Relaxed structures from a DFT study of P on N's site at the threading screw (c-type) dislocation in GaN (P63mc)

They can include metastable forms and reference structures, such as a clean host or a free molecule. Learned potentials proposed many of the starting structures, and made any amorphous part.

The defect in the dipole's cell (Ga336N335P), relaxed in r2SCAN:
672
Lattice="17.5781 -19.2567 2.5678 20.6375 19.2567 -2.5087 0 0 10.3674" pbc="T T T"
N 15.377 13.305 -1.39
N 16.962 10.536 -1.343
N 23.318 10.565 -1.309
N 24.899 13.333 -1.292
N 20.139 10.605 -1.185
N 18.538 13.337 -1.191
N 21.729 13.348 -1.163
N 23.296 16.107 -0.991
Ga 13.732 8.698 -0.911
Ga 26.539 8.727 -0.884
N 20.115 16.098 -0.948
Ga 15.339 11.456 -0.801
Ga 15.331 5.942 -0.656
Ga 24.933 5.981 -0.675
Ga 16.903 8.712 -0.667
Ga 23.366 8.737 -0.652
Ga 24.933 11.48 -0.735
Ga 20.135 8.714 -0.645
Ga 18.51 11.486 -0.609
Ga 21.757 11.497 -0.588
Ga 16.925 14.225 -0.569
Ga 18.528 5.924 -0.499
Ga 21.743 5.94 -0.502
Ga 20.127 14.226 -0.461
Ga 23.33 14.237 -0.508
N 4.249 3.245 -0.252
Ga 16.942 3.196 -0.323
Ga 20.142 3.216 -0.276
Ga 23.332 3.228 -0.339
Ga 18.514 16.966 -0.24
Ga 21.705 16.974 -0.226
Ga 12.194 0.457 0.021
Ga 15.379 0.457 -0.006
Ga 18.566 0.464 0.007
Ga 21.738 0.477 0.018
Ga 24.882 0.507 -0.003
N 32.809 3.211 0.001
N 7.495 3.233 0.058
N 9.262 0.388 0.234
Ga 2.633 2.294 0.231
Ga 23.383 -2.266 0.388
Ga 5.828 2.291 0.352
Ga 34.458 2.264 0.383
N 28.251 -3.17 0.49
Ga 13.823 -2.289 0.482
N 9.049 5.952 0.504
N 31.232 5.963 0.474
Ga 26.564 -2.24 0.623
Ga 31.254 2.239 0.645
N 29.582 3.206 0.643
N 10.612 8.706 0.698
N 29.664 8.73 0.736
Ga 24.98 -5.017 0.788
N 8.947 -3.147 0.776
N 10.736 3.213 0.81
Ga 32.872 5.015 0.849
N 7.432 -5.925 0.919
Ga 12.244 -5.026 0.908
Ga 10.633 -2.246 0.938
Ga 9.048 2.385 0.874
Ga 7.391 5.033 0.873
N 28.071 5.962 0.931
N 12.215 5.944 0.975
N 13.779 8.698 1.043
Ga 10.654 -7.772 1.141
Ga 26.565 -7.781 1.083
N 31.378 -3.164 1.149
N 26.499 8.731 1.07
Ga 28.149 -4.999 1.191
Ga 8.979 7.78 1.152
N 15.384 11.445 1.155
N 24.907 11.5 1.223
N 5.815 -3.161 1.314
N 26.498 3.171 1.341
Ga 29.718 5.016 1.312
N 15.364 5.917 1.301
N 24.909 5.953 1.28
N 16.933 8.699 1.272
N 20.138 8.708 1.328
N 23.344 8.734 1.287
N 18.528 11.484 1.332
Ga 29.734 -7.788 1.449
Ga 9.065 -4.985 1.363
N 13.794 3.133 1.439
Ga 10.576 5.023 1.393
N 18.546 5.903 1.442
N 21.734 5.918 1.438
N 21.75 11.5 1.352
N 16.969 14.237 1.383
N 23.316 14.264 1.445
Ga 7.483 -7.77 1.498
N 34.513 -3.156 1.519
Ga 29.734 -2.203 1.539
Ga 12.151 7.786 1.54
Ga 28.126 7.799 1.546
N 20.138 14.244 1.492
N 16.965 3.155 1.633
N 23.337 3.173 1.617
Ga 13.75 10.538 1.649
Ga 31.323 -5.032 1.686
N 7.161 -0.371 1.662
N 28.248 0.357 1.723
N 20.152 3.173 1.682
Ga 26.529 10.567 1.716
N 18.546 17.001 1.712
N 21.714 17.009 1.728
Ga 5.88 -5.028 1.784
N 4.165 -0.383 1.804
Ga 28.13 2.293 1.842
Ga 26.537 5.052 1.816
Ga 15.327 7.778 1.846
Ga 15.366 13.259 1.842
Ga 7.398 -2.252 1.888
N 1.022 -0.401 1.853
N 32.872 -0.368 1.87
N 36.065 -0.403 1.921
N 15.41 0.387 1.949
Ga 13.743 5.023 1.87
Ga 18.516 7.775 1.928
Ga 21.765 7.79 1.932
Ga 24.949 7.807 1.854
Ga 16.94 10.533 1.903
Ga 20.14 10.579 1.918
Ga 23.343 10.566 1.936
Ga 24.933 13.322 1.936
N 12.248 0.287 1.976
N 18.587 0.413 1.963
N 21.774 0.421 1.975
N 24.979 0.408 1.96
Ga 18.537 13.303 2.043
N 29.537 -0.282 2.054
Ga 12.223 2.216 2.055
Ga 16.939 5.03 2.101
Ga 23.347 5.05 2.088
Ga 21.738 13.318 2.07
N 18.61 -16.019 2.249
Ga 4.253 -2.271 2.187
Ga 32.896 -2.285 2.154
N 2.619 2.356 2.186
Ga 20.144 5.044 2.17
Ga 23.325 16.068 2.235
N 15.396 -16.027 2.304
N 17.016 -2.34 2.28
N 20.209 -2.329 2.264
N 23.413 -2.324 2.347
Ga 8.804 0.343 2.308
Ga 15.373 2.28 2.318
Ga 24.945 2.308 2.285
N 34.445 2.345 2.342
N 5.804 2.384 2.301
Ga 20.127 16.05 2.279
N 13.835 -2.366 2.433
Ga 18.561 2.295 2.398
Ga 21.752 2.304 2.398
N 17.001 -13.288 2.501
N 20.211 -13.282 2.51
N 18.613 -5.073 2.486
N 21.812 -5.063 2.536
N 18.608 -10.548 2.606
N 17.011 -7.814 2.63
N 20.212 -7.806 2.618
N 15.419 -5.083 2.584
N 26.648 -2.341 2.601
Ga 2.601 0.468 2.588
Ga 5.718 0.478 2.583
N 31.233 2.424 2.635
N 13.79 -13.293 2.653
N 23.424 -13.287 2.691
N 15.404 -10.554 2.683
N 21.814 -10.544 2.684
N 25.01 -5.049 2.743
Ga 17.004 -0.457 2.701
Ga 20.182 -0.448 2.705
Ga 23.372 -0.434 2.734
Ga 34.479 0.445 2.689
Ga 31.361 0.545 2.691
Ga 37.654 0.458 2.666
Ga 17.015 -16.969 2.801
N 13.813 -7.817 2.794
N 23.413 -7.799 2.757
Ga 13.842 -0.464 2.752
Ga 26.581 -0.428 2.757
N 8.961 2.269 2.829
N 7.418 5.061 2.826
N 32.851 5.077 2.804
N 12.203 -10.539 2.909
N 25.012 -10.548 2.918
N 12.233 -5.093 2.86
N 10.679 -2.423 2.897
N 26.6 -7.796 3.039
Ga 18.616 -3.203 2.98
Ga 21.803 -3.19 3.018
Ga 4.202 3.216 2.975
Ga 15.418 -14.227 3.124
Ga 18.607 -14.219 3.059
Ga 21.792 -14.217 3.146
N 10.612 -7.772 3.098
N 28.201 -5.061 3.15
Ga 15.443 -3.213 3.067
Ga 10.715 -0.537 3.106
N 9.025 7.768 3.109
Ga 17.016 -11.471 3.236
Ga 20.201 -11.464 3.24
Ga 17.028 -5.963 3.204
Ga 20.209 -5.952 3.184
Ga 25.003 -3.166 3.193
Ga 32.875 3.198 3.223
Ga 15.431 -8.722 3.341
Ga 18.614 -8.713 3.257
Ga 21.797 -8.705 3.324
Ga 23.391 -5.941 3.314
N 9.013 -4.991 3.323
Ga 7.375 3.181 3.271
N 29.64 5.031 3.272
Ga 13.83 -11.473 3.386
Ga 23.382 -11.466 3.403
N 29.781 -7.797 3.405
Ga 13.854 -5.976 3.383
Ga 12.301 -3.243 3.364
N 10.619 4.969 3.354
Ga 24.973 -8.709 3.54
N 7.439 -7.754 3.455
N 29.932 -2.483 3.481
N 12.191 7.751 3.497
N 28.08 7.793 3.501
Ga 12.241 -8.707 3.569
Ga 26.557 -5.949 3.61
N 31.414 -5.085 3.635
N 13.787 10.53 3.605
Ga 10.656 -11.471 3.68
Ga 10.657 -5.935 3.726
N 5.849 -4.977 3.742
Ga 28.194 -3.233 3.714
Ga 8.973 5.926 3.728
Ga 31.295 5.943 3.699
N 26.492 10.565 3.672
N 7.431 -2.17 3.846
N 27.962 2.25 3.796
N 13.784 4.98 3.827
N 26.472 5.038 3.77
N 15.357 7.759 3.799
N 24.914 7.799 3.805
N 15.377 13.303 3.794
Ga 9.068 -8.696 3.901
Ga 28.146 -8.712 3.872
Ga 29.633 3.21 3.878
N 18.509 7.758 3.865
N 21.767 7.774 3.869
Ga 10.563 8.701 3.925
N 16.965 10.536 3.857
N 20.138 10.604 3.857
N 23.314 10.564 3.89
N 24.898 13.331 3.892
Ga 29.747 -5.967 4.037
Ga 9.08 -3.166 3.98
N 12.234 2.172 3.999
Ga 10.559 3.135 4.001
N 23.316 5.033 4.038
Ga 29.712 8.719 3.962
N 18.542 13.331 3.995
N 21.725 13.341 4.022
Ga 7.481 -5.93 4.146
N 32.982 -2.259 4.101
N 4.259 -2.226 4.142
Ga 29.729 -0.704 4.128
N 16.954 5.004 4.053
N 20.139 5.033 4.126
N 24.88 2.277 4.234
Ga 12.144 5.929 4.201
Ga 28.116 5.97 4.159
N 20.115 16.097 4.235
N 23.294 16.105 4.19
N 15.374 2.239 4.27
Ga 13.733 8.699 4.268
Ga 20.134 8.719 4.309
Ga 26.537 8.728 4.295
Ga 31.39 -3.304 4.4
N 18.558 2.263 4.352
N 21.727 2.274 4.351
Ga 15.342 11.455 4.39
Ga 5.898 -3.173 4.539
N 2.644 0.506 4.54
N 5.85 0.539 4.515
Ga 15.331 5.943 4.527
Ga 24.933 5.982 4.508
Ga 16.931 8.693 4.493
Ga 23.337 8.719 4.508
Ga 24.929 11.478 4.456
N 31.306 0.413 4.645
N 34.493 0.485 4.642
N 37.672 0.496 4.62
Ga 26.511 3.25 4.567
Ga 18.54 11.472 4.557
Ga 21.726 11.481 4.577
Ga 16.927 14.222 4.609
Ga 34.519 -3.219 4.745
N 13.772 -0.514 4.708
N 16.976 -0.493 4.655
N 20.158 -0.484 4.659
N 23.315 -0.479 4.687
N 26.404 -0.481 4.716
Ga 13.735 3.193 4.661
Ga 18.529 5.967 4.669
Ga 21.742 5.983 4.666
Ga 20.127 14.226 4.722
Ga 23.327 14.234 4.671
N 17.006 -16.912 4.757
Ga 23.328 3.235 4.839
N 18.601 -3.228 4.935
Ga 7.505 -0.403 4.901
Ga 28.011 0.508 4.927
N 4.248 3.243 4.932
Ga 16.946 3.203 4.855
Ga 20.142 3.224 4.91
Ga 18.514 16.965 4.943
N 18.604 -14.172 5.013
N 15.393 -3.234 5.023
N 21.807 -3.222 4.974
Ga 4.258 -0.443 5.038
Ga 21.705 16.973 4.957
N 15.406 -14.179 5.079
N 21.8 -14.164 5.1
N 20.214 -5.963 5.138
Ga 1.056 -0.455 5.081
Ga 32.891 -0.5 5.081
Ga 36.085 -0.469 5.147
N 10.462 -0.408 5.087
N 17.007 -11.442 5.19
N 20.208 -11.436 5.193
N 18.611 -8.703 5.21
N 17.007 -5.968 5.158
N 25.02 -3.216 5.154
Ga 12.194 0.457 5.204
Ga 15.38 0.46 5.176
Ga 18.566 0.468 5.191
Ga 21.737 0.481 5.201
Ga 24.881 0.511 5.179
N 7.492 3.231 5.242
N 32.811 3.21 5.184
N 13.808 -11.444 5.341
N 15.406 -8.706 5.295
N 21.816 -8.702 5.278
N 13.797 -5.964 5.34
N 23.421 -5.961 5.27
N 12.166 -3.209 5.327
N 23.408 -11.447 5.357
N 9.261 0.386 5.418
Ga 2.632 2.292 5.414
Ga 15.417 -16.058 5.53
Ga 18.601 -16.047 5.478
N 12.202 -8.703 5.526
N 25.015 -8.715 5.497
Ga 17.007 -2.287 5.509
Ga 20.195 -2.28 5.492
Ga 5.826 2.289 5.536
N 10.614 -11.465 5.637
N 26.62 -5.955 5.569
Ga 23.383 -2.264 5.571
Ga 34.46 2.261 5.566
Ga 17.012 -13.301 5.73
Ga 20.194 -13.293 5.739
N 10.592 -5.936 5.685
Ga 18.611 -5.036 5.716
N 28.251 -3.169 5.673
Ga 13.824 -2.287 5.665
N 9.044 5.951 5.687
N 31.236 5.962 5.657
Ga 18.608 -10.543 5.836
N 28.195 -8.726 5.83
Ga 20.205 -7.786 5.848
Ga 15.427 -5.04 5.815
Ga 21.798 -5.028 5.765
Ga 26.564 -2.238 5.806
Ga 31.258 2.235 5.827
N 29.586 3.202 5.825
Ga 13.834 -13.302 5.879
Ga 23.375 -13.299 5.917
Ga 15.426 -10.547 5.913
Ga 21.792 -10.54 5.913
N 9.024 -8.7 5.857
Ga 17.019 -7.792 5.861
N 10.601 8.707 5.88
N 29.675 8.73 5.917
Ga 13.835 -7.792 6.025
Ga 23.389 -7.784 5.986
N 29.79 -5.951 5.993
Ga 24.98 -5.016 5.971
N 8.947 -3.146 5.959
N 10.732 3.211 5.992
Ga 32.875 5.013 6.032
Ga 24.974 -10.551 6.145
Ga 12.243 -10.546 6.136
N 7.432 -5.925 6.102
Ga 12.244 -5.025 6.091
Ga 10.634 -2.245 6.121
Ga 9.044 2.382 6.056
Ga 7.388 5.032 6.056
N 28.08 5.959 6.113
N 12.206 5.942 6.157
N 13.749 8.701 6.221
N 26.529 8.734 6.248
Ga 10.653 -7.771 6.324
Ga 26.565 -7.78 6.267
N 31.379 -3.164 6.333
Ga 8.973 7.779 6.335
N 15.382 11.445 6.341
Ga 28.149 -4.998 6.375
N 24.91 11.501 6.409
Ga 9.065 -4.985 6.546
N 5.814 -3.162 6.498
N 26.504 3.164 6.524
Ga 29.724 5.012 6.495
N 15.346 5.907 6.486
N 24.927 5.942 6.464
N 16.876 8.677 6.452
P 20.137 8.698 6.522
N 23.401 8.712 6.467
N 18.516 11.544 6.516
N 21.762 11.559 6.537
Ga 29.735 -7.787 6.632
N 13.788 3.126 6.623
Ga 10.57 5.02 6.576
N 18.5 5.858 6.629
N 21.781 5.874 6.626
N 16.951 14.262 6.562
N 23.334 14.288 6.625
Ga 7.482 -7.77 6.681
N 34.515 -3.157 6.701
Ga 29.735 -2.204 6.723
Ga 12.133 7.784 6.723
Ga 28.144 7.797 6.728
N 20.138 14.262 6.678
N 7.16 -0.371 6.845
N 16.953 3.123 6.812
N 23.349 3.142 6.796
Ga 13.746 10.538 6.832
Ga 31.324 -5.033 6.87
N 28.25 0.355 6.907
N 20.152 3.167 6.865
Ga 26.533 10.567 6.899
N 18.543 17.008 6.897
N 21.717 17.015 6.912
Ga 5.879 -5.029 6.968
N 1.022 -0.401 7.036
N 4.164 -0.383 6.987
Ga 28.136 2.289 7.025
Ga 26.551 5.044 7
Ga 15.276 7.773 7.021
Ga 25 7.801 7.029
Ga 15.363 13.261 7.025
Ga 7.398 -2.252 7.072
N 32.873 -0.367 7.052
N 36.065 -0.403 7.105
N 15.405 0.376 7.132
N 18.587 0.408 7.147
N 24.983 0.397 7.143
Ga 13.728 5.015 7.054
Ga 16.949 10.527 7.07
Ga 23.337 10.561 7.104
Ga 24.936 13.325 7.119
N 29.54 -0.284 7.236
N 12.246 0.282 7.16
N 21.774 0.416 7.159
Ga 12.218 2.211 7.239
Ga 20.14 10.78 7.247
Ga 18.516 13.349 7.223
Ga 32.897 -2.286 7.336
Ga 16.905 4.985 7.282
Ga 20.144 5.044 7.34
Ga 23.381 5.005 7.268
Ga 18.331 7.67 7.263
Ga 21.95 7.686 7.267
Ga 21.759 13.364 7.25
N 18.61 -16.02 7.433
Ga 4.252 -2.272 7.369
N 20.208 -2.331 7.448
N 2.619 2.356 7.37
Ga 23.333 16.082 7.42
N 15.397 -16.028 7.487
N 17.016 -2.343 7.463
N 23.413 -2.327 7.53
Ga 8.803 0.342 7.492
Ga 15.363 2.264 7.503
Ga 24.956 2.292 7.47
N 34.445 2.345 7.526
N 5.803 2.383 7.484
Ga 20.127 16.064 7.464
N 13.834 -2.37 7.617
Ga 18.56 2.289 7.582
Ga 21.753 2.299 7.581
N 17.001 -13.289 7.685
N 20.211 -13.283 7.693
N 18.613 -5.074 7.67
N 21.812 -5.064 7.72
N 13.792 -13.294 7.836
N 18.608 -10.548 7.789
N 17.011 -7.814 7.814
N 20.212 -7.807 7.801
N 15.419 -5.084 7.768
N 26.649 -2.345 7.785
Ga 2.601 0.467 7.771
Ga 5.717 0.478 7.767
Ga 37.654 0.458 7.849
N 31.234 2.423 7.818
N 23.422 -13.287 7.875
N 15.405 -10.554 7.867
N 21.813 -10.544 7.868
N 23.412 -7.799 7.941
N 25.009 -5.05 7.927
Ga 13.839 -0.47 7.938
Ga 17.003 -0.461 7.885
Ga 20.182 -0.451 7.889
Ga 23.373 -0.438 7.918
Ga 26.584 -0.434 7.943
Ga 34.479 0.445 7.872
Ga 31.362 0.545 7.874
Ga 17.015 -16.971 7.984
N 13.814 -7.818 7.978
N 12.233 -5.094 8.043
N 8.96 2.267 8.012
N 7.418 5.06 8.01
N 32.851 5.077 7.988
N 12.207 -10.54 8.092
N 25.009 -10.548 8.101
N 10.679 -2.424 8.081
Ga 18.607 -14.22 8.242
N 26.598 -7.796 8.223
Ga 18.616 -3.205 8.163
Ga 21.803 -3.192 8.201
Ga 4.202 3.216 8.158
Ga 15.419 -14.228 8.308
Ga 21.791 -14.218 8.33
N 10.614 -7.772 8.281
N 28.199 -5.062 8.333
Ga 15.443 -3.215 8.251
Ga 10.713 -0.538 8.291
N 9.025 7.767 8.293
Ga 17.017 -11.472 8.42
Ga 20.201 -11.465 8.423
Ga 18.614 -8.713 8.44
Ga 17.028 -5.963 8.388
Ga 20.209 -5.953 8.367
Ga 25.003 -3.168 8.377
Ga 32.875 3.197 8.407
Ga 15.431 -8.722 8.525
Ga 21.796 -8.706 8.508
Ga 23.391 -5.942 8.497
N 9.014 -4.991 8.507
Ga 12.301 -3.245 8.548
Ga 7.375 3.18 8.454
N 10.619 4.967 8.538
N 29.64 5.029 8.456
Ga 13.832 -11.473 8.57
Ga 23.38 -11.466 8.587
N 7.442 -7.752 8.639
N 29.778 -7.796 8.589
Ga 13.854 -5.977 8.567
Ga 24.972 -8.71 8.724
N 29.93 -2.485 8.665
N 12.19 7.749 8.681
N 28.082 7.791 8.686
Ga 12.242 -8.707 8.753
Ga 26.556 -5.95 8.793
N 31.41 -5.085 8.818
N 13.785 10.528 8.789
Ga 10.663 -11.472 8.864
Ga 10.657 -5.936 8.909
N 5.852 -4.976 8.925
Ga 28.192 -3.234 8.898
Ga 8.974 5.926 8.912
Ga 31.295 5.943 8.883
N 26.494 10.563 8.855
N 7.433 -2.169 9.03
N 27.962 2.247 8.98
N 13.783 4.978 9.012
N 26.473 5.036 8.955
N 15.354 7.757 8.979
N 24.919 7.796 8.985
Ga 9.07 -8.696 9.084
Ga 28.144 -8.712 9.055
Ga 29.632 3.209 9.064
Ga 10.563 8.7 9.11
Ga 29.713 8.718 9.147
Ga 29.745 -5.967 9.22
Ga 9.081 -3.165 9.164
N 12.234 2.17 9.184
Ga 10.559 3.135 9.186
N 16.946 4.99 9.235
N 23.324 5.018 9.22
N 18.504 7.75 9.195
N 21.773 7.766 9.199
Ga 7.483 -5.929 9.329
N 32.976 -2.251 9.284
N 4.265 -2.217 9.325
Ga 29.728 -0.705 9.31
N 20.139 5.018 9.293
Ga 28.116 5.969 9.344
N 24.882 2.271 9.421
Ga 12.144 5.928 9.386
N 15.372 2.233 9.457
N 18.555 2.258 9.537
N 21.729 2.269 9.536
Ga 31.389 -3.304 9.583
Ga 5.9 -3.171 9.723
N 2.646 0.509 9.724
N 5.852 0.542 9.699
N 16.975 -0.496 9.839
N 20.158 -0.486 9.843
N 31.303 0.416 9.83
N 34.491 0.488 9.826
N 37.672 0.499 9.804
Ga 13.734 3.192 9.846
Ga 26.511 3.249 9.752
N 17.006 -16.913 9.941
Ga 34.511 -3.204 9.93
N 13.772 -0.517 9.893
N 23.315 -0.482 9.871
N 26.405 -0.485 9.902
N 18.601 -3.229 10.119
Ga 7.507 -0.401 10.084
Ga 28.011 0.507 10.112
N 18.604 -14.172 10.196
N 15.393 -3.236 10.207
N 21.807 -3.224 10.158
Ga 4.261 -0.438 10.222
N 15.406 -14.18 10.263
N 21.8 -14.164 10.283
N 17.007 -5.969 10.342
N 20.214 -5.964 10.322
N 25.02 -3.217 10.338
Ga 1.057 -0.45 10.265
Ga 32.888 -0.495 10.266
Ga 36.084 -0.464 10.331
N 10.462 -0.409 10.271
N 17.007 -11.442 10.373
N 20.208 -11.436 10.376
N 18.611 -8.703 10.394
N 13.808 -11.444 10.525
N 23.409 -11.447 10.541
N 15.406 -8.706 10.479
N 21.815 -8.703 10.462
N 13.797 -5.965 10.523
N 23.421 -5.962 10.454
N 12.165 -3.21 10.511
Ga 15.417 -16.058 10.714
Ga 18.601 -16.047 10.661
N 12.202 -8.704 10.709
N 25.015 -8.716 10.68
Ga 17.007 -2.288 10.692
Ga 20.195 -2.282 10.676
N 10.615 -11.466 10.821
N 26.621 -5.955 10.753
Ga 17.012 -13.301 10.914
Ga 20.194 -13.293 10.922
N 10.592 -5.937 10.869
Ga 18.611 -5.037 10.9
Ga 21.798 -5.029 10.949
Ga 18.608 -10.544 11.02
N 9.024 -8.701 11.041
N 28.195 -8.727 11.013
Ga 17.019 -7.792 11.044
Ga 20.205 -7.787 11.031
Ga 15.427 -5.041 10.999
Ga 13.834 -13.303 11.063
Ga 23.375 -13.3 11.101
Ga 15.426 -10.548 11.097
Ga 21.792 -10.541 11.097
Ga 13.834 -7.793 11.209
Ga 23.39 -7.784 11.17
N 29.79 -5.952 11.177
Ga 24.974 -10.551 11.33
Ga 12.243 -10.546 11.32
